Relaxed structures from a DFT study of interstitial N inside the layer in free-standing monolayer MoSi2N4

They can include metastable forms and reference structures, such as a clean host or a free molecule. Learned potentials proposed many of the starting structures, and made any amorphous part.

A slab (Mo36N145Si72, net moment 1 μB), relaxed in r2SCAN+rVV10:
253
Lattice="17.3378 0 0 -8.6689 15.015 0 0 0 23" pbc="T T F"
N 15.964 0.952 7.79
N 5.716 13.232 7.805
N 8.718 13.318 8.033
Si 7.227 14.183 7.963
N 1.469 0.831 8.177
N 4.349 0.832 8.208
N 7.24 0.831 8.217
N 10.137 0.827 8.23
N 13.031 0.818 8.218
N 2.898 3.338 8.21
N 5.79 3.333 8.212
N 8.683 3.329 8.219
N 11.577 3.321 8.231
N 0.018 3.358 8.21
N -1.441 5.831 8.224
N 1.451 5.842 8.215
N 4.34 5.836 8.212
N 7.233 5.832 8.212
N 10.125 5.827 8.218
N 13.015 5.819 8.227
N -2.885 8.335 8.219
N 0.003 8.34 8.217
N 2.89 8.336 8.215
N 5.783 8.334 8.21
N 8.678 8.331 8.209
N 11.567 8.331 8.215
N -4.328 10.841 8.215
N -1.437 10.843 8.218
N 1.453 10.844 8.223
N 4.326 10.82 8.211
N 7.239 10.825 8.178
N 10.121 10.836 8.214
N -5.769 13.344 8.215
N -2.876 13.345 8.215
N 0.022 13.347 8.225
N 14.467 3.296 8.263
N 2.93 13.349 8.26
Si 0.008 1.668 8.61
Si 5.784 11.672 8.615
Si 14.516 1.58 8.715
Si 2.903 1.668 8.697
Si 5.794 1.665 8.707
Si 8.689 1.66 8.716
Si 11.591 1.65 8.723
Si 13.026 4.144 8.729
Si -1.44 4.159 8.721
Si 1.455 4.177 8.709
Si 4.344 4.168 8.705
Si 7.237 4.164 8.708
Si 10.131 4.158 8.716
Si -2.884 6.665 8.717
Si 0.003 6.67 8.712
Si 2.894 6.671 8.71
Si 5.786 6.667 8.705
Si 8.679 6.663 8.707
Si 11.57 6.659 8.713
Si -4.329 9.17 8.711
Si -1.441 9.173 8.713
Si 1.449 9.175 8.712
Si 4.335 9.165 8.709
Si 7.231 9.165 8.697
Si 10.121 9.167 8.706
Si -5.773 11.675 8.708
Si -2.882 11.676 8.71
Si 0.01 11.678 8.716
Si 2.901 11.679 8.72
Si 8.668 11.676 8.677
Si -7.223 14.183 8.678
Si -4.323 14.179 8.706
Si -1.428 14.178 8.712
Si 1.477 14.175 8.728
Si 4.436 14.167 8.711
N 6.674 14.52 9.484
N -0.053 1.634 10.387
N 2.883 1.665 10.431
N 5.781 1.667 10.442
N 1.444 4.175 10.443
N 4.336 4.17 10.44
N 7.228 4.169 10.443
N 0 6.674 10.447
N 2.892 6.673 10.445
N 5.781 6.673 10.44
N 8.671 6.673 10.442
N 11.56 6.673 10.448
N -4.335 9.177 10.445
N -1.446 9.177 10.448
N 1.444 9.176 10.447
N 4.331 9.175 10.442
N 7.224 9.183 10.431
N 10.114 9.178 10.439
N -5.785 11.682 10.442
N -2.891 11.679 10.445
N 5.783 11.74 10.389
N 8.647 11.72 10.419
N -7.271 14.18 10.42
N -4.336 14.18 10.439
N -1.443 14.18 10.448
N 8.674 1.666 10.452
N 11.57 1.663 10.463
N 14.455 1.651 10.493
N -1.444 4.172 10.459
N 10.119 4.168 10.452
N 13.004 4.173 10.464
N -2.89 6.674 10.452
N 0 11.678 10.451
N 2.889 11.677 10.458
N 1.444 14.18 10.463
N 4.357 14.183 10.489
N 7.076 14.269 10.66
Mo -0.007 0.018 11.726
Mo 5.775 0 11.686
Mo 8.665 -0.001 11.698
Mo 1.429 2.498 11.665
Mo 4.329 2.501 11.68
Mo 7.224 2.502 11.689
Mo 10.115 2.502 11.698
Mo 13.002 2.518 11.713
Mo 15.887 2.507 11.703
Mo -2.89 5.011 11.702
Mo 0 5.007 11.693
Mo 2.89 5.003 11.686
Mo 5.78 5.005 11.685
Mo 8.669 5.006 11.689
Mo 11.557 5.01 11.699
Mo -4.336 7.511 11.692
Mo -1.446 7.51 11.693
Mo 1.445 7.508 11.69
Mo 4.337 7.509 11.685
Mo 7.224 7.513 11.68
Mo 10.112 7.512 11.686
Mo -2.892 10.012 11.69
Mo -0.002 10.01 11.693
Mo 2.888 10.01 11.693
Mo 5.776 10.026 11.665
Mo 8.666 10.022 11.672
Mo 11.554 10.014 11.685
Mo -4.34 12.515 11.685
Mo -1.448 12.513 11.692
Mo 1.44 12.511 11.701
Mo 4.328 12.516 11.702
Mo 7.206 12.511 11.725
Mo 10.1 12.521 11.678
Mo -5.791 15.012 11.672
Mo 2.877 15.009 11.711
Mo 14.382 0.039 11.871
N 0.001 1.68 12.942
N 2.877 1.666 12.916
N 5.773 1.669 12.928
N 8.665 1.67 12.939
N -1.443 4.18 12.947
N 1.444 4.163 12.925
N 4.333 4.168 12.927
N 7.223 4.172 12.932
N 10.11 4.174 12.939
N -2.891 6.681 12.941
N 0.001 6.676 12.935
N 2.892 6.672 12.929
N 5.782 6.676 12.927
N 8.665 6.679 12.929
N 11.554 6.681 12.936
N -4.34 9.181 12.933
N -1.448 9.178 12.937
N 1.444 9.175 12.935
N 4.341 9.181 12.925
N 7.22 9.188 12.916
N 10.106 9.184 12.925
N -5.789 11.684 12.926
N -2.896 11.681 12.933
N -0.007 11.677 12.94
N 2.883 11.673 12.946
N 5.77 11.672 12.942
N 8.669 11.679 12.934
N -7.224 14.182 12.935
N -4.345 14.184 12.924
N -1.453 14.181 12.935
N 11.551 1.672 12.953
N 14.438 1.733 13.005
N 13.001 4.186 12.953
N 1.431 14.176 12.952
N 4.274 14.158 13.003
N 7.22 14.184 13.01
Si -0.005 1.676 14.682
Si 2.884 1.67 14.653
Si 5.774 1.671 14.663
Si 8.663 1.67 14.673
Si 11.551 1.673 14.688
Si 14.441 1.687 14.732
Si -1.449 4.181 14.682
Si 1.442 4.173 14.661
Si 4.332 4.172 14.661
Si 7.221 4.173 14.667
Si 10.109 4.175 14.673
Si 13 4.183 14.688
Si -2.894 6.682 14.675
Si -0.002 6.678 14.669
Si 2.889 6.674 14.663
Si 5.778 6.675 14.662
Si 8.665 6.677 14.663
Si 11.553 6.681 14.67
Si -4.34 9.181 14.667
Si -1.45 9.179 14.671
Si 1.44 9.177 14.669
Si 4.332 9.178 14.661
Si 7.22 9.181 14.654
Si 10.108 9.181 14.66
Si -5.785 11.682 14.662
Si -2.897 11.682 14.667
Si -0.009 11.679 14.674
Si 2.879 11.678 14.681
Si 5.771 11.68 14.681
Si 8.666 11.682 14.673
Si -7.228 14.182 14.673
Si -4.342 14.184 14.66
Si -1.454 14.183 14.67
Si 1.433 14.179 14.687
Si 4.315 14.178 14.731
Si 7.219 14.185 14.731
N 1.442 0.837 15.161
N 4.327 0.837 15.152
N 7.216 0.837 15.164
N 10.105 0.835 15.177
N 12.993 0.84 15.208
N 15.892 0.847 15.208
N -0.001 3.345 15.17
N 2.887 3.337 15.153
N 5.776 3.338 15.16
N 8.664 3.34 15.167
N 11.553 3.344 15.177
N 14.444 3.362 15.21
N 1.444 5.84 15.158
N 4.334 5.84 15.157
N 7.221 5.842 15.16
N 10.108 5.846 15.164
N -1.447 5.851 15.171
N 12.997 5.853 15.174
N -2.896 8.35 15.168
N -0.004 8.345 15.166
N 2.889 8.342 15.157
N 5.778 8.345 15.153
N 8.663 8.347 15.152
N 11.551 8.35 15.161
N -4.342 10.849 15.161
N -1.455 10.847 15.167
N 1.434 10.841 15.171
N 4.327 10.842 15.17
N 7.221 10.846 15.161
N 10.111 10.847 15.161
N -5.783 13.349 15.161
N -0.015 13.346 15.173
N 2.867 13.338 15.209
N 5.768 13.342 15.207
N 8.674 13.344 15.192
N -2.9 13.35 15.161

A slab (Mo36N145Si72, net moment 1 μB), relaxed in r2SCAN+rVV10:
253
Lattice="17.3378 0 0 -8.6689 15.015 0 0 0 23" pbc="T T F"
N 4.356 0.83 7.891
N 7.244 0.832 7.91
N 10.13 0.836 7.929
N 13.016 0.838 7.946
N 2.904 3.345 7.899
N 5.795 3.339 7.905
N 8.683 3.338 7.922
N 11.571 3.338 7.939
N -1.439 5.837 7.938
N 7.234 5.845 7.919
N 10.121 5.841 7.929
N 13.009 5.838 7.938
N 1.452 5.86 7.892
N 4.345 5.852 7.905
N -2.887 8.341 7.933
N 0.003 8.349 7.924
N 8.674 8.347 7.929
N 11.561 8.343 7.933
N 2.897 8.36 7.911
N 5.787 8.353 7.922
N -4.334 10.847 7.933
N -1.441 10.847 7.927
N 1.451 10.853 7.924
N 4.344 10.857 7.929
N 7.231 10.854 7.939
N 10.115 10.85 7.939
N -2.882 13.346 7.924
N 0.011 13.348 7.924
N -5.779 13.353 7.938
N 2.901 13.353 7.933
N 5.789 13.356 7.946
N 1.449 0.841 7.95
N 15.908 0.843 7.974
N 0.008 3.337 7.95
N 14.457 3.337 7.951
N 8.674 13.355 7.952
Si 2.913 1.672 8.389
Si 5.797 1.668 8.397
Si 8.683 1.669 8.417
Si 11.569 1.671 8.435
Si 14.457 1.672 8.449
Si -1.436 4.172 8.446
Si 1.459 4.19 8.389
Si 4.351 4.18 8.397
Si 7.237 4.175 8.412
Si 10.124 4.173 8.426
Si 13.012 4.172 8.441
Si -2.884 6.673 8.432
Si 0.007 6.68 8.416
Si 2.898 6.689 8.397
Si 5.789 6.683 8.412
Si 8.676 6.678 8.422
Si 11.564 6.675 8.429
Si -4.332 9.177 8.428
Si -1.442 9.179 8.423
Si 1.45 9.185 8.415
Si 4.342 9.187 8.417
Si 7.231 9.183 8.426
Si 10.118 9.18 8.429
Si -5.777 11.683 8.432
Si -2.886 11.68 8.424
Si 0.005 11.681 8.421
Si 2.896 11.685 8.425
Si 5.786 11.686 8.435
Si 8.674 11.685 8.442
Si -7.219 14.188 8.447
Si -4.325 14.184 8.416
Si -1.435 14.181 8.416
Si 1.454 14.183 8.425
Si 4.342 14.185 8.439
Si 7.231 14.187 8.45
Si 0.015 1.677 8.483
N 2.966 1.651 10.113
N 5.816 1.662 10.132
N 1.468 4.245 10.113
N 4.366 4.189 10.129
N 7.242 4.176 10.146
N 2.902 6.708 10.132
N 5.793 6.686 10.146
N 0.023 1.682 10.223
N 8.684 1.667 10.151
N 11.565 1.668 10.17
N 14.443 1.664 10.187
N -1.443 4.164 10.182
N 10.124 4.172 10.16
N 13.012 4.168 10.177
N -2.888 6.669 10.166
N 0 6.68 10.152
N 8.677 6.678 10.156
N 11.562 6.673 10.163
N -4.335 9.176 10.162
N -1.446 9.177 10.157
N 1.446 9.185 10.15
N 4.34 9.19 10.151
N 7.23 9.184 10.16
N 10.115 9.179 10.163
N -5.782 11.683 10.167
N -2.889 11.677 10.158
N 0.001 11.679 10.156
N 2.891 11.682 10.16
N 5.782 11.684 10.17
N 8.67 11.687 10.177
N -7.23 14.186 10.183
N -4.328 14.178 10.153
N -1.436 14.177 10.15
N 1.449 14.18 10.159
N 4.334 14.181 10.174
N 7.217 14.179 10.187
Mo 1.594 2.589 11.318
Mo 2.907 0.005 11.403
Mo 4.392 2.508 11.369
Mo 7.244 2.504 11.389
Mo 10.117 2.503 11.405
Mo 12.997 2.498 11.429
Mo 15.858 2.493 11.438
Mo -2.883 5.005 11.422
Mo 0.013 5.017 11.402
Mo 5.797 5.015 11.385
Mo 8.677 5.008 11.399
Mo 11.562 5.005 11.411
Mo 2.923 5.053 11.37
Mo -4.334 7.507 11.407
Mo -1.444 7.511 11.402
Mo 1.449 7.52 11.391
Mo 4.345 7.524 11.389
Mo 7.231 7.513 11.399
Mo 10.117 7.509 11.405
Mo -5.779 10.011 11.407
Mo -2.89 10.01 11.403
Mo 0 10.012 11.4
Mo 2.89 10.014 11.4
Mo 5.781 10.013 11.405
Mo 8.671 10.013 11.411
Mo -7.221 12.519 11.423
Mo -4.331 12.511 11.402
Mo -1.443 12.511 11.4
Mo 1.444 12.512 11.404
Mo 4.33 12.511 11.413
Mo 7.217 12.51 11.429
Mo -2.877 15.012 11.391
Mo 0.004 15.013 11.4
Mo 2.886 15.012 11.413
Mo 5.767 15.008 11.433
Mo 8.642 14.99 11.438
N 2.998 1.685 12.608
N 5.804 1.669 12.629
N 8.671 1.667 12.643
N 4.353 4.182 12.618
N 7.23 4.173 12.635
N 10.113 4.172 12.649
N 1.512 4.256 12.608
N 0.002 6.681 12.641
N 2.903 6.694 12.629
N 5.784 6.677 12.635
N 8.67 6.674 12.645
N -4.335 9.175 12.649
N -1.445 9.177 12.646
N 1.444 9.178 12.642
N 4.334 9.178 12.644
N 7.224 9.175 12.649
N -2.889 11.677 12.647
N -0.002 11.677 12.646
N -4.326 14.178 12.642
N -1.443 14.179 12.642
N 11.547 1.666 12.658
N 14.413 1.657 12.698
N -1.432 4.162 12.679
N 13.001 4.173 12.663
N -2.89 6.678 12.652
N 11.558 6.674 12.651
N 10.114 9.175 12.652
N -5.776 11.676 12.652
N 2.884 11.675 12.651
N 5.771 11.669 12.658
N 8.67 11.675 12.663
N -7.225 14.196 12.68
N 1.439 14.178 12.651
N 4.32 14.173 12.666
N 7.197 14.156 12.698
N -0.391 1.445 12.9
N 0.761 2.105 12.989
Si 2.845 1.651 14.364
Si 5.762 1.662 14.365
Si 8.653 1.664 14.379
Si 11.537 1.662 14.393
Si 1.407 4.141 14.364
Si -1.471 4.17 14.43
Si 4.314 4.159 14.354
Si 7.21 4.165 14.37
Si 10.1 4.167 14.384
Si 12.988 4.166 14.397
Si -2.9 6.675 14.386
Si -0.009 6.668 14.378
Si 2.876 6.661 14.365
Si 5.767 6.664 14.37
Si 8.66 6.668 14.38
Si 11.55 6.67 14.386
Si -4.34 9.172 14.384
Si -1.451 9.172 14.382
Si 1.436 9.168 14.378
Si 4.323 9.164 14.379
Si 7.214 9.166 14.384
Si 10.107 9.17 14.386
Si -5.783 11.668 14.386
Si -2.895 11.675 14.382
Si -0.009 11.673 14.382
Si 2.876 11.668 14.386
Si 5.763 11.663 14.394
Si 8.657 11.666 14.397
Si -7.237 14.158 14.43
Si -4.343 14.175 14.378
Si -1.455 14.177 14.378
Si 1.429 14.174 14.386
Si 4.311 14.168 14.403
Si 14.428 1.646 14.458
Si 7.195 14.174 14.458
Si -0.041 1.645 14.641
N 2.864 3.322 14.849
N 4.314 0.83 14.855
N 7.207 0.831 14.869
N 10.092 0.828 14.882
N 12.966 0.819 14.904
N 5.762 3.331 14.857
N 8.653 3.333 14.873
N 11.541 3.332 14.886
N 14.422 3.331 14.91
N -1.459 5.849 14.883
N 1.431 5.823 14.855
N 4.32 5.827 14.857
N 7.212 5.832 14.869
N 10.104 5.836 14.879
N 12.994 5.838 14.884
N -2.896 8.342 14.88
N -0.007 8.337 14.874
N 2.878 8.328 14.869
N 5.768 8.33 14.873
N 8.661 8.335 14.879
N 11.553 8.338 14.881
N -4.337 10.838 14.879
N -1.452 10.84 14.877
N 1.433 10.835 14.878
N 4.318 10.828 14.882
N 7.211 10.831 14.886
N 10.108 10.836 14.884
N -5.777 13.329 14.883
N -2.897 13.343 14.874
N -0.014 13.341 14.878
N 2.867 13.333 14.887
N 5.747 13.322 14.904
N 8.65 13.326 14.91
N 1.443 0.772 15.01
N -0.054 3.366 15.01
N 15.813 0.788 15.109

A slab (Mo36N145Si72, net moment 1 μB), relaxed in r2SCAN+rVV10:
253
Lattice="17.3378 0 0 -8.6689 15.015 0 0 0 23" pbc="T T F"
N 15.895 1.019 7.602
Si 7.224 14.278 8.103
N 5.755 13.294 8.185
N 8.693 13.295 8.187
N 1.417 0.803 8.409
N 4.316 0.828 8.415
N 7.224 0.83 8.409
N 10.132 0.828 8.415
N 13.032 0.803 8.409
N 2.874 3.319 8.421
N 5.774 3.328 8.409
N 8.675 3.328 8.409
N 11.575 3.319 8.421
N -1.445 5.813 8.428
N 1.435 5.81 8.424
N 4.328 5.823 8.409
N 7.224 5.827 8.403
N 10.121 5.823 8.409
N 13.013 5.809 8.424
N -2.888 8.325 8.413
N -0.002 8.325 8.413
N 2.884 8.323 8.407
N 5.776 8.327 8.397
N 8.672 8.327 8.397
N 11.564 8.323 8.407
N -4.333 10.833 8.407
N -1.445 10.836 8.408
N 1.444 10.833 8.407
N 4.331 10.827 8.398
N 7.224 10.822 8.365
N 10.117 10.827 8.398
N -5.789 13.335 8.419
N -2.894 13.343 8.408
N 0.004 13.343 8.408
N 2.9 13.335 8.419
N -0.015 3.283 8.463
N 14.464 3.282 8.463
Si -0.141 1.516 8.84
Si 14.59 1.515 8.84
Si 5.791 11.684 8.837
Si 8.657 11.684 8.837
Si 2.847 1.648 8.905
Si 11.601 1.648 8.905
Si 5.768 1.659 8.898
Si 8.68 1.658 8.899
Si -1.445 4.127 8.92
Si 1.413 4.127 8.92
Si 13.036 4.126 8.92
Si 4.319 4.153 8.902
Si 7.224 4.158 8.896
Si 10.129 4.153 8.902
Si -2.885 6.65 8.909
Si -0.005 6.651 8.909
Si 2.878 6.652 8.902
Si 5.775 6.659 8.893
Si 8.673 6.659 8.893
Si 11.57 6.652 8.902
Si -4.332 9.163 8.899
Si -1.445 9.164 8.902
Si 1.442 9.163 8.899
Si 4.331 9.164 8.891
Si 7.224 9.164 8.879
Si 10.117 9.164 8.891
Si -5.783 11.668 8.895
Si -2.891 11.672 8.898
Si 0.002 11.672 8.898
Si 2.894 11.668 8.895
Si -7.264 14.161 8.877
Si -4.348 14.175 8.901
Si -1.445 14.176 8.898
Si 1.458 14.175 8.901
Si 4.375 14.161 8.876
N 15.891 0.011 9.591
N 2.876 1.667 10.645
N 5.776 1.666 10.637
N 8.672 1.666 10.637
N 11.572 1.667 10.645
N 4.33 4.169 10.64
N 7.224 4.168 10.634
N 10.118 4.169 10.64
N -2.889 6.676 10.649
N -0.001 6.676 10.649
N 2.889 6.673 10.64
N 5.779 6.673 10.63
N 8.67 6.673 10.63
N 11.56 6.673 10.64
N -4.334 9.177 10.636
N -1.445 9.177 10.64
N 1.445 9.177 10.636
N 4.335 9.179 10.627
N 7.224 9.185 10.615
N 10.114 9.179 10.627
N -5.781 11.68 10.633
N -2.89 11.679 10.635
N 0 11.679 10.635
N 2.891 11.68 10.633
N 5.788 11.724 10.589
N 8.661 11.724 10.589
N -7.271 14.186 10.633
N -4.336 14.18 10.637
N -1.445 14.18 10.636
N 1.447 14.18 10.637
N 4.381 14.186 10.633
N 0.001 1.682 10.676
N 14.445 1.683 10.677
N -1.445 4.179 10.67
N 1.443 4.177 10.66
N 13.005 4.177 10.66
N 7.223 14.376 10.779
Mo 5.778 0 11.877
Mo 8.67 0 11.877
Mo -1.445 2.522 11.916
Mo 1.441 2.518 11.897
Mo 4.332 2.501 11.88
Mo 7.224 2.502 11.876
Mo 10.117 2.501 11.88
Mo 13.007 2.518 11.898
Mo -2.89 5.016 11.9
Mo 0 5.016 11.9
Mo 2.891 5.011 11.888
Mo 5.78 5.006 11.875
Mo 8.669 5.006 11.875
Mo 11.557 5.011 11.888
Mo -4.336 7.514 11.883
Mo -1.445 7.515 11.887
Mo 1.446 7.514 11.883
Mo 4.338 7.514 11.872
Mo 7.224 7.517 11.865
Mo 10.11 7.514 11.872
Mo -5.782 10.016 11.873
Mo -2.89 10.014 11.879
Mo 0.001 10.014 11.879
Mo 2.893 10.016 11.873
Mo 5.783 10.033 11.851
Mo 8.665 10.033 11.851
Mo -7.231 12.524 11.867
Mo -4.336 12.515 11.876
Mo -1.445 12.514 11.877
Mo 1.446 12.515 11.876
Mo 4.342 12.524 11.867
Mo 7.224 12.557 11.857
Mo -5.783 15.013 11.876
Mo 2.893 15.013 11.876
Mo 0.023 0.049 11.977
Mo 14.425 0.05 11.977
N 2.893 1.666 13.126
N 5.78 1.669 13.119
N 8.669 1.669 13.119
N 11.555 1.666 13.127
N 1.449 4.188 13.14
N 4.338 4.173 13.122
N 7.224 4.173 13.117
N 10.11 4.173 13.122
N 13 4.188 13.14
N -2.892 6.689 13.132
N 0.002 6.689 13.132
N 2.896 6.684 13.122
N 5.783 6.681 13.112
N 8.665 6.681 13.112
N 11.553 6.684 13.122
N -4.338 9.184 13.119
N -1.445 9.185 13.124
N 1.449 9.184 13.119
N 4.345 9.19 13.105
N 7.224 9.195 13.096
N 10.103 9.19 13.105
N -5.784 11.684 13.114
N -2.89 11.682 13.119
N 0.001 11.682 13.119
N 2.894 11.684 13.114
N 5.787 11.698 13.098
N 8.661 11.698 13.098
N -7.195 14.172 13.142
N -4.334 14.181 13.12
N -1.445 14.182 13.119
N 1.445 14.181 13.12
N 4.306 14.172 13.142
N 0.01 1.714 13.177
N 14.438 1.714 13.177
N -1.445 4.195 13.152
N 7.224 14.202 13.172
Si 5.781 6.681 14.847
Si 8.667 6.681 14.847
Si 4.339 9.187 14.841
Si 7.224 9.188 14.833
Si 10.109 9.187 14.841
Si -5.78 11.687 14.849
Si 2.89 11.687 14.849
Si 5.781 11.692 14.838
Si 8.667 11.692 14.838
Si 0.002 1.688 14.905
Si 2.891 1.674 14.861
Si 5.78 1.673 14.855
Si 8.669 1.673 14.855
Si 11.557 1.674 14.861
Si 14.446 1.688 14.905
Si -1.445 4.189 14.886
Si 1.446 4.184 14.873
Si 4.336 4.177 14.856
Si 7.224 4.176 14.853
Si 10.112 4.177 14.857
Si 13.002 4.185 14.874
Si -2.891 6.688 14.867
Si 0.002 6.688 14.867
Si 2.894 6.685 14.856
Si 11.555 6.685 14.856
Si -4.337 9.187 14.854
Si -1.445 9.187 14.859
Si 1.448 9.187 14.854
Si -2.89 11.686 14.855
Si 0.001 11.686 14.855
Si -7.218 14.187 14.875
Si -4.333 14.185 14.856
Si -1.445 14.186 14.854
Si 1.444 14.185 14.856
Si 4.328 14.187 14.875
Si 7.224 14.194 14.896
N 7.224 0.839 15.349
N 5.781 3.341 15.35
N 8.667 3.341 15.35
N 4.339 5.848 15.348
N 7.224 5.846 15.344
N 10.11 5.848 15.348
N 2.896 8.355 15.344
N 5.783 8.352 15.334
N 8.665 8.352 15.334
N 11.552 8.355 15.344
N -4.336 10.853 15.348
N 1.447 10.853 15.348
N 4.339 10.854 15.335
N 7.224 10.855 15.33
N 10.109 10.854 15.335
N 1.451 0.841 15.375
N 4.337 0.838 15.353
N 10.111 0.838 15.353
N 12.997 0.841 15.375
N 15.893 0.85 15.398
N 2.893 3.344 15.358
N 11.555 3.344 15.358
N 0.002 3.361 15.393
N 14.446 3.361 15.393
N -1.445 5.862 15.371
N 1.45 5.856 15.362
N 12.999 5.856 15.362
N -2.892 8.358 15.356
N 0.003 8.358 15.356
N -1.445 10.855 15.352
N -5.772 13.349 15.363
N 2.882 13.349 15.363
N -2.888 13.353 15.35
N -0.002 13.353 15.35
N 5.774 13.351 15.368
N 8.674 13.351 15.368
